Relaxed point defects in SnTe (Fm-3m)

Each is one defect in a periodic cell, named by the atoms that it adds and removes. Nearby atoms may have rearranged, and its site needn't be the most stable one. Unless it was free, the lattice is the bulk crystal's, which may come from another functional.

One Te vacancy (Sn27Te26, charge +2), relaxed in r2SCAN:
53
Lattice="9.5545 0 -9.5545 0 9.5545 -9.5545 9.5545 9.5545 0" pbc="T T T"
Te 9.474 9.541 -16.028
Te 15.852 15.933 -16.01
Sn 9.611 6.417 -15.846
Sn 6.506 9.499 -15.845
Sn 12.849 16.117 -15.821
Te 9.475 6.344 -12.843
Te 6.289 9.54 -12.82
Te 12.655 9.51 -12.812
Te 9.445 12.722 -12.845
Te 15.824 12.727 -12.844
Te 12.656 15.934 -12.811
Sn 9.628 9.543 -12.656
Sn 9.63 15.959 -12.655
Sn 9.545 3.196 -12.646
Sn 6.475 6.407 -12.649
Sn 12.834 6.433 -12.609
Sn 3.277 9.504 -12.609
Sn 6.482 12.754 -12.638
Sn 12.809 12.753 -12.58
Te 9.442 3.165 -9.672
Te 9.454 9.543 -9.661
Te 6.268 12.722 -9.676
Te 9.456 15.894 -9.66
Sn 6.481 3.197 -9.578
Te 6.268 6.347 -9.641
Te 12.642 6.351 -9.633
Te 3.089 9.542 -9.631
Te 15.823 9.544 -9.642
Te 12.662 12.729 -9.603
Sn 3.28 6.418 -9.502
Sn 9.63 6.388 -9.492
Sn 6.471 9.543 -9.493
Sn 12.833 9.526 -9.5
Sn 0.079 9.559 -9.49
Sn 9.589 12.753 -9.531
Sn 6.471 15.958 -9.492
Te 6.4 3.167 -6.504
Te 9.476 6.348 -6.472
Te 3.097 6.399 -6.455
Te 6.294 9.51 -6.459
Te 12.655 9.519 -6.453
Te 9.506 12.729 -6.452
Sn 3.31 3.196 -6.255
Sn 9.437 3.194 -6.303
Sn 6.507 6.436 -6.288
Sn 3.3 9.355 -6.262
Sn 9.612 9.526 -6.29
Sn 6.541 12.751 -6.318
Te 6.29 6.351 -3.265
Te 9.472 9.543 -3.286
Te 3.052 3.168 -3.157
Sn 6.47 9.547 -3.101
Sn 3.269 3.196 -0.125

One Te vacancy (Sn27Te26, charge -2), loosely relaxed in r2SCAN:
53
Lattice="9.5545 0 -9.5545 0 9.5545 -9.5545 9.5545 9.5545 0" pbc="T T T"
Sn 15.988 15.898 -18.989
Sn 12.409 12.818 -18.667
Sn 10.115 12.824 -16.315
Te 9.457 9.564 -16.035
Te 15.785 15.934 -15.997
Sn 6.474 9.63 -15.823
Sn 15.684 12.834 -15.716
Sn 13.032 14.82 -15.66
Te 12.662 9.507 -12.858
Sn 12.958 12.823 -12.936
Te 12.662 15.922 -12.886
Te 9.459 6.387 -12.845
Te 6.283 9.551 -12.83
Te 9.48 12.761 -12.825
Te 15.896 12.75 -12.768
Sn 9.695 9.66 -12.693
Sn 9.69 15.89 -12.694
Sn 6.508 6.408 -12.612
Sn 3.305 9.622 -12.649
Sn 16.047 9.593 -12.632
Sn 6.519 12.786 -12.594
Te 9.372 3.183 -9.714
Te 3.074 9.556 -9.659
Te 9.454 9.552 -9.66
Te 15.818 9.562 -9.652
Te 12.637 12.739 -9.679
Te 9.432 15.919 -9.678
Te 6.258 6.387 -9.648
Te 12.64 6.365 -9.592
Te 6.277 12.765 -9.615
Sn 9.523 12.77 -9.586
Sn 3.24 6.397 -9.474
Sn 9.638 6.415 -9.484
Sn 0.081 9.555 -9.486
Sn 6.232 3.231 -9.381
Sn 12.812 9.64 -9.414
Sn 6.43 9.657 -9.424
Te 9.515 6.36 -6.472
Te 3.087 6.488 -6.48
Te 12.658 9.55 -6.456
Te 9.442 12.742 -6.466
Te 6.329 3.164 -6.431
Te 6.241 9.511 -6.436
Sn 6.516 6.349 -6.27
Sn 0.097 6.395 -6.33
Sn 3.289 9.465 -6.271
Sn 9.706 9.641 -6.312
Sn 12.77 12.606 -6.332
Sn 0.183 3.23 -3.336
Te 6.3 6.367 -3.26
Te 9.457 9.553 -3.283
Te 3.127 3.158 -3.214
Sn 3.305 6.354 -3.052

One Sn vacancy (Sn26Te27, charge -2), relaxed in r2SCAN:
53
Lattice="9.5545 0 -9.5545 0 9.5545 -9.5545 9.5545 9.5545 0" pbc="T T T"
Sn 12.679 9.547 -15.974
Te 9.558 9.555 -15.892
Te 12.728 12.742 -15.941
Te 15.914 15.916 -15.893
Sn 12.724 6.381 -12.759
Sn 9.522 9.552 -12.762
Te 12.801 9.555 -12.782
Te 12.778 15.918 -12.755
Sn 9.561 3.158 -12.696
Te 9.593 6.347 -12.737
Sn 6.373 6.376 -12.736
Te 6.397 9.559 -12.728
Sn 6.384 12.731 -12.722
Sn 12.731 12.723 -12.748
Te 15.963 12.75 -12.715
Te 9.589 12.767 -12.739
Sn 9.538 6.306 -9.57
Te 12.764 6.344 -9.567
Sn 15.95 6.398 -9.554
Sn 6.353 9.549 -9.587
Te 3.228 9.553 -9.557
Sn 12.755 9.555 -9.552
Sn 9.556 12.802 -9.551
Te 12.76 12.761 -9.57
Sn 12.676 15.948 -9.588
Sn 6.412 3.151 -9.547
Te 9.569 3.214 -9.547
Te 6.381 6.347 -9.525
Te 9.563 9.555 -9.545
Te 15.902 9.557 -9.544
Te 6.378 12.766 -9.528
Te 9.566 15.9 -9.547
Sn 9.534 3.157 -6.411
Te 9.549 6.341 -6.35
Te 3.18 6.359 -6.383
Sn 6.354 6.38 -6.384
Sn 12.696 6.369 -6.41
Sn 15.943 9.548 -6.433
Sn 9.557 9.554 -6.353
Te 12.741 9.554 -6.373
Sn 6.366 12.719 -6.375
Sn 12.71 12.728 -6.399
Te 9.546 12.765 -6.354
Sn 9.523 15.946 -6.429
Te 6.352 3.193 -6.338
Te 6.331 9.556 -6.317
Te 3.223 3.194 -3.209
Te 6.412 6.369 -3.153
Sn 9.553 6.398 -3.16
Sn 6.387 9.553 -3.173
Te 9.572 9.556 -3.206
Sn 12.676 9.552 -3.165
Sn 3.138 3.156 -0.026

One interstitial Te atom (Sn27Te28, charge -2), relaxed in r2SCAN:
55
Lattice="9.5545 0 -9.5545 0 9.5545 -9.5545 9.5545 9.5545 0" pbc="T T T"
Te 12.415 12.57 -16.273
Te 16.196 16.181 -16.202
Sn 12.705 9.57 -15.962
Te 9.597 9.55 -15.923
Te 14.325 14.183 -14.3
Te 6.334 9.516 -12.77
Te 9.615 6.344 -12.744
Sn 9.554 9.557 -12.75
Te 12.709 9.639 -12.702
Te 9.413 12.711 -12.745
Sn 6.56 6.306 -12.582
Sn 12.508 12.755 -12.508
Te 12.425 16.187 -12.477
Te 16.279 12.552 -12.398
Te 6.355 12.713 -9.681
Sn 9.55 0.016 -9.56
Te 9.555 3.143 -9.552
Te 12.726 6.354 -9.601
Sn 6.358 9.547 -9.566
Te 9.554 9.521 -9.554
Te 15.921 9.547 -9.586
Sn 12.738 9.552 -9.563
Te 9.545 15.887 -9.555
Sn 6.413 3.151 -9.48
Te 6.358 6.346 -9.524
Sn 3.138 6.411 -9.489
Sn 9.566 6.385 -9.544
Te 3.188 9.547 -9.524
Sn 9.554 12.712 -9.546
Te 12.749 12.718 -9.417
Sn 6.574 12.764 -6.575
Sn 12.604 6.325 -6.507
Sn 6.357 0.039 -6.397
Te 6.358 3.243 -6.355
Sn 9.489 3.158 -6.41
Sn 0.076 6.407 -6.417
Te 9.522 6.35 -6.371
Te 6.415 9.634 -6.398
Sn 9.537 9.558 -6.372
Te 9.688 12.717 -6.366
Sn 3.223 3.15 -6.334
Te 3.246 6.386 -6.326
Sn 6.352 6.36 -6.34
Te 12.787 9.547 -6.333
Sn 3.174 0.04 -3.188
Sn 6.336 3.135 -3.215
Te 3.211 3.242 -3.206
Sn 3.215 6.362 -3.212
Te 6.299 6.37 -3.25
Sn 6.382 9.554 -3.175
Te 9.517 9.55 -3.183
Sn 0.088 3.155 -3.148
Sn 9.468 6.412 -3.126
Sn 3.15 3.154 -0.08
Sn 6.427 6.411 -0.066

One interstitial Sn atom (Sn28Te27, charge +2), loosely relaxed in r2SCAN:
55
Lattice="9.5545 0 -9.5545 0 9.5545 -9.5545 9.5545 9.5545 0" pbc="T T T"
Te 12.604 12.464 -16.055
Te 16.155 16.16 -16.146
Te 9.562 9.545 -15.915
Sn 9.583 12.678 -15.948
Sn 14.337 14.681 -14.277
Te 9.577 6.377 -12.73
Te 6.378 9.483 -12.73
Te 12.746 9.544 -12.73
Sn 9.569 9.569 -12.743
Te 9.587 12.73 -12.73
Te 16.079 12.468 -12.603
Sn 12.588 12.55 -12.623
Te 12.502 16.192 -12.508
Sn 6.694 6.578 -12.425
Sn 9.553 6.357 -9.557
Te 12.749 6.383 -9.575
Te 15.938 9.548 -9.558
Sn 12.722 9.568 -9.587
Sn 9.554 12.706 -9.552
Te 12.746 12.731 -9.602
Sn 15.944 12.672 -9.589
Sn 6.408 15.932 -9.563
Te 9.562 15.938 -9.551
Te 9.564 3.206 -9.547
Te 6.382 6.38 -9.536
Te 3.195 9.549 -9.55
Sn 6.37 9.569 -9.536
Te 9.566 9.571 -9.547
Sn 3.161 12.676 -9.518
Te 6.385 12.73 -9.527
Sn 12.695 15.932 -9.547
Sn 12.438 6.532 -6.664
Sn 6.488 12.562 -6.508
Sn 6.381 0.05 -6.413
Te 9.538 6.375 -6.367
Sn 3.129 9.507 -6.433
Te 6.381 9.54 -6.364
Te 12.747 9.46 -6.367
Sn 9.519 9.568 -6.39
Te 9.514 12.724 -6.368
Sn 9.564 15.935 -6.418
Sn 3.231 3.196 -6.329
Te 6.327 3.231 -6.325
Te 3.251 6.295 -6.314
Sn 6.302 6.342 -6.312
Sn 3.25 6.346 -3.253
Sn 3.142 0.064 -3.18
Te 3.234 3.241 -3.226
Sn 6.309 3.21 -3.247
Te 6.313 6.305 -3.235
Sn 9.535 6.383 -3.154
Sn 6.393 9.519 -3.161
Te 9.555 9.549 -3.173
Sn 9.526 12.672 -3.163
Sn 9.544 9.552 -0.01

One interstitial Sn atom (Sn28Te27, charge +1, atomic moments summing to 0.5 μB), relaxed in r2SCAN:
55
Lattice="9.5545 0 -9.5545 0 9.5545 -9.5545 9.5545 9.5545 0" pbc="T T T"
Te 16.219 16.147 -16.143
Te 12.705 12.445 -15.973
Te 9.62 9.56 -15.858
Sn 14.409 14.85 -14.167
Sn 12.598 12.564 -12.893
Sn 9.507 9.563 -12.843
Te 9.669 6.384 -12.678
Te 6.457 9.555 -12.653
Te 12.812 9.561 -12.681
Te 9.632 12.729 -12.671
Te 16.12 12.493 -12.566
Sn 6.758 6.654 -12.356
Te 12.478 16.197 -12.439
Sn 12.619 9.574 -9.656
Sn 9.521 6.33 -9.589
Sn 6.263 9.562 -9.595
Sn 9.472 12.687 -9.638
Sn 15.828 12.656 -9.618
Te 9.625 3.195 -9.486
Te 12.83 6.383 -9.53
Te 3.26 9.557 -9.493
Te 9.629 9.574 -9.484
Te 15.994 9.563 -9.513
Te 6.446 12.726 -9.478
Te 12.819 12.726 -9.516
Te 9.601 15.95 -9.511
Sn 12.643 15.897 -9.505
Te 6.437 6.388 -9.445
Sn 12.485 6.507 -6.631
Sn 9.458 3.133 -6.481
Sn 3.055 9.483 -6.502
Sn 9.452 9.577 -6.487
Sn 15.857 9.589 -6.491
Sn 6.207 12.572 -6.51
Sn 12.627 12.713 -6.489
Sn 9.597 15.905 -6.468
Te 6.427 3.235 -6.283
Sn 6.321 6.309 -6.313
Te 9.592 6.38 -6.289
Te 12.825 9.464 -6.3
Te 6.438 9.568 -6.307
Te 9.611 12.728 -6.303
Te 3.34 6.242 -6.228
Sn 6.264 3.216 -3.295
Sn 6.281 9.505 -3.271
Sn 12.613 9.616 -3.258
Sn 9.51 12.649 -3.278
Sn 3.229 6.319 -3.243
Te 6.347 6.308 -3.191
Sn 9.474 6.331 -3.215
Te 3.284 3.251 -3.141
Te 9.599 9.562 -3.119
Sn 3.069 3.125 -0.093
Sn 9.445 9.536 -0.109
Sn 6.35 6.335 -0.047

One interstitial Sn atom (Sn28Te27, charge +3, atomic moments summing to 0.6 μB), loosely relaxed in r2SCAN:
55
Lattice="9.5545 0 -9.5545 0 9.5545 -9.5545 9.5545 9.5545 0" pbc="T T T"
Te 16.271 16.069 -16.176
Te 9.642 9.543 -15.857
Te 12.78 12.552 -15.88
Sn 14.479 14.893 -14.189
Sn 9.499 9.595 -12.84
Sn 12.491 12.526 -12.795
Te 9.638 6.356 -12.659
Te 6.439 9.549 -12.671
Te 12.783 9.521 -12.66
Te 9.57 12.73 -12.663
Te 16.046 12.591 -12.63
Te 12.491 16.072 -12.394
Sn 6.778 6.688 -12.336
Sn 9.544 6.348 -9.561
Sn 6.263 9.593 -9.609
Sn 12.635 9.571 -9.63
Sn 19.016 9.555 -9.644
Sn 9.467 12.666 -9.639
Sn 15.82 12.654 -9.647
Te 9.621 3.205 -9.491
Te 6.453 6.36 -9.476
Te 12.816 6.374 -9.524
Te 3.256 9.545 -9.47
Te 9.625 9.547 -9.486
Te 15.996 9.548 -9.529
Te 6.449 12.73 -9.542
Te 12.806 12.745 -9.498
Te 9.619 15.932 -9.492
Sn 12.643 15.935 -9.491
Sn 12.463 6.505 -6.64
Sn 6.305 12.521 -6.614
Sn 9.468 3.112 -6.479
Sn 3.084 9.52 -6.469
Sn 15.873 9.536 -6.513
Sn 9.477 9.57 -6.469
Sn 12.614 12.703 -6.491
Sn 9.62 15.936 -6.463
Te 6.443 3.218 -6.317
Sn 6.323 6.335 -6.339
Te 9.585 6.37 -6.295
Te 6.45 9.518 -6.332
Te 12.825 9.454 -6.289
Te 9.615 12.745 -6.306
Te 3.32 6.289 -6.239
Sn 6.234 3.237 -3.32
Sn 6.259 9.551 -3.292
Sn 9.473 12.654 -3.284
Sn 3.218 6.338 -3.229
Te 6.349 6.331 -3.211
Sn 9.497 6.385 -3.194
Sn 12.597 9.538 -3.235
Te 3.242 3.217 -3.116
Te 9.588 9.548 -3.115
Sn 3.07 3.115 -0.084
Sn 6.358 6.381 -0.059

Te in place of one Sn atom (Sn26Te28, charge +2), relaxed in r2SCAN:
54
Lattice="9.5545 0 -9.5545 0 9.5545 -9.5545 9.5545 9.5545 0" pbc="T T T"
Sn 12.875 12.812 -19.031
Te 9.934 9.601 -18.761
Te 15.832 15.907 -16.053
Te 12.638 12.723 -16.032
Te 9.387 9.549 -15.919
Sn 9.638 6.338 -15.804
Sn 6.358 9.56 -15.847
Sn 12.838 9.564 -15.831
Sn 9.644 12.809 -15.804
Sn 16.001 12.764 -15.839
Sn 12.831 15.894 -15.843
Te 6.215 9.531 -12.893
Te 12.651 9.535 -12.872
Te 15.814 12.708 -12.856
Te 9.443 6.37 -12.828
Sn 3.275 9.563 -12.771
Te 9.448 12.714 -12.82
Te 12.613 15.911 -12.83
Sn 6.455 6.381 -12.673
Sn 9.699 9.564 -12.662
Sn 6.451 12.744 -12.67
Sn 12.845 12.761 -12.677
Sn 9.641 3.202 -12.645
Sn 9.639 15.95 -12.638
Te 6.278 6.36 -9.667
Te 12.628 6.363 -9.656
Te 3.18 9.544 -9.726
Te 9.413 9.535 -9.682
Te 6.286 12.712 -9.665
Te 12.628 12.72 -9.652
Te 9.482 3.278 -9.625
Te 15.843 9.541 -9.634
Te 9.485 15.846 -9.625
Sn 6.471 3.194 -9.484
Sn 3.312 6.322 -9.479
Sn 12.891 9.564 -9.479
Sn 9.666 12.797 -9.451
Sn 6.481 15.944 -9.484
Sn 9.672 6.371 -9.45
Sn 6.459 9.564 -9.429
Te 6.279 3.158 -6.493
Te 3.086 6.358 -6.473
Te 9.448 6.365 -6.484
Te 6.245 9.534 -6.454
Te 12.624 9.541 -6.494
Te 9.453 12.72 -6.481
Sn 3.278 3.24 -6.282
Sn 6.444 6.371 -6.283
Sn 9.645 9.57 -6.243
Te 3.058 3.157 -3.277
Te 6.26 6.359 -3.305
Te 9.48 9.545 -3.269
Sn 3.287 6.367 -3.126
Sn 6.488 9.564 -3.074

Te in place of one Sn atom (Sn26Te28, charge +1, atomic moments summing to 0.6 μB), relaxed in r2SCAN:
54
Lattice="9.5545 0 -9.5545 0 9.5545 -9.5545 9.5545 9.5545 0" pbc="T T T"
Sn 12.841 12.811 -19.045
Te 12.632 12.714 -16.036
Te 15.821 15.905 -16.033
Te 9.398 9.528 -15.928
Sn 6.358 9.57 -15.849
Sn 9.628 12.814 -15.835
Sn 16.001 12.76 -15.84
Sn 12.83 15.891 -15.844
Te 6.23 9.533 -12.88
Te 12.662 9.528 -12.869
Te 9.451 6.375 -12.844
Sn 3.272 9.566 -12.767
Te 9.449 12.721 -12.838
Te 15.821 12.709 -12.847
Te 12.631 15.903 -12.847
Sn 6.452 6.388 -12.67
Sn 6.449 12.754 -12.675
Sn 12.837 12.76 -12.674
Sn 9.633 3.241 -12.632
Sn 9.696 9.581 -12.63
Sn 9.645 15.928 -12.629
Te 12.654 6.349 -9.661
Te 6.267 6.374 -9.662
Te 3.182 9.524 -9.716
Te 9.42 9.548 -9.683
Te 6.272 12.719 -9.66
Te 12.644 12.701 -9.663
Te 9.455 3.397 -9.65
Te 15.853 9.548 -9.628
Te 9.468 15.733 -9.641
Sn 6.48 3.244 -9.487
Sn 3.287 6.325 -9.487
Sn 9.658 6.375 -9.464
Sn 12.889 9.58 -9.489
Sn 9.645 12.772 -9.473
Sn 6.491 15.928 -9.478
Sn 6.49 9.58 -9.424
Te 0.406 9.573 -9.172
Te 6.267 3.163 -6.483
Te 3.076 6.346 -6.48
Te 9.45 6.355 -6.46
Te 12.621 9.525 -6.497
Te 9.448 12.704 -6.462
Te 6.245 9.53 -6.449
Sn 3.282 3.233 -6.286
Sn 0.08 6.332 -6.28
Sn 6.448 6.371 -6.288
Sn 3.291 9.562 -6.276
Sn 9.634 9.581 -6.237
Te 3.073 3.162 -3.29
Te 6.265 6.361 -3.29
Te 9.481 9.549 -3.257
Sn 3.282 6.368 -3.12
Sn 6.511 9.568 -3.056

Sn in place of one Te atom (Sn28Te26, charge -2), relaxed in r2SCAN:
54
Lattice="9.5545 0 -9.5545 0 9.5545 -9.5545 9.5545 9.5545 0" pbc="T T T"
Sn 12.624 12.722 -19.006
Sn 12.646 9.759 -16.012
Sn 9.652 12.726 -16.032
Sn 15.688 12.727 -16.02
Sn 12.649 15.72 -16.009
Sn 12.77 12.75 -15.899
Te 16.036 15.945 -15.854
Te 9.65 9.574 -15.822
Sn 12.644 12.724 -12.974
Sn 15.805 15.898 -12.855
Sn 9.455 9.563 -12.846
Te 6.455 9.558 -12.667
Te 16.018 12.748 -12.659
Te 9.63 6.393 -12.637
Te 12.822 9.562 -12.637
Te 9.639 12.752 -12.638
Te 12.821 15.945 -12.637
Sn 6.258 9.56 -9.652
Sn 9.46 6.347 -9.641
Sn 12.654 9.557 -9.624
Sn 9.485 12.722 -9.619
Sn 15.812 12.725 -9.628
Sn 12.652 15.882 -9.624
Te 9.632 3.199 -9.484
Te 6.484 6.393 -9.485
Te 12.843 6.386 -9.466
Te 3.291 9.575 -9.465
Te 9.667 9.564 -9.452
Te 16.038 9.558 -9.483
Te 6.484 12.754 -9.479
Te 9.663 15.939 -9.452
Te 12.837 12.756 -9.445
Sn 6.255 6.326 -6.461
Sn 9.487 9.561 -6.451
Sn 15.809 9.572 -6.463
Sn 9.485 15.884 -6.455
Sn 12.716 12.744 -6.396
Te 6.501 3.198 -6.284
Te 3.292 6.373 -6.274
Te 9.653 6.384 -6.271
Te 6.485 9.567 -6.297
Te 12.844 9.6 -6.277
Te 9.673 12.758 -6.279
Sn 6.256 3.171 -3.299
Sn 3.094 6.327 -3.299
Sn 9.455 6.33 -3.296
Sn 6.251 9.547 -3.304
Sn 12.645 9.566 -3.298
Sn 9.479 12.724 -3.291
Te 3.28 3.197 -3.069
Te 6.453 6.385 -3.113
Te 9.637 9.561 -3.08
Sn 6.254 6.329 -0.099
Sn 9.463 9.537 -0.087
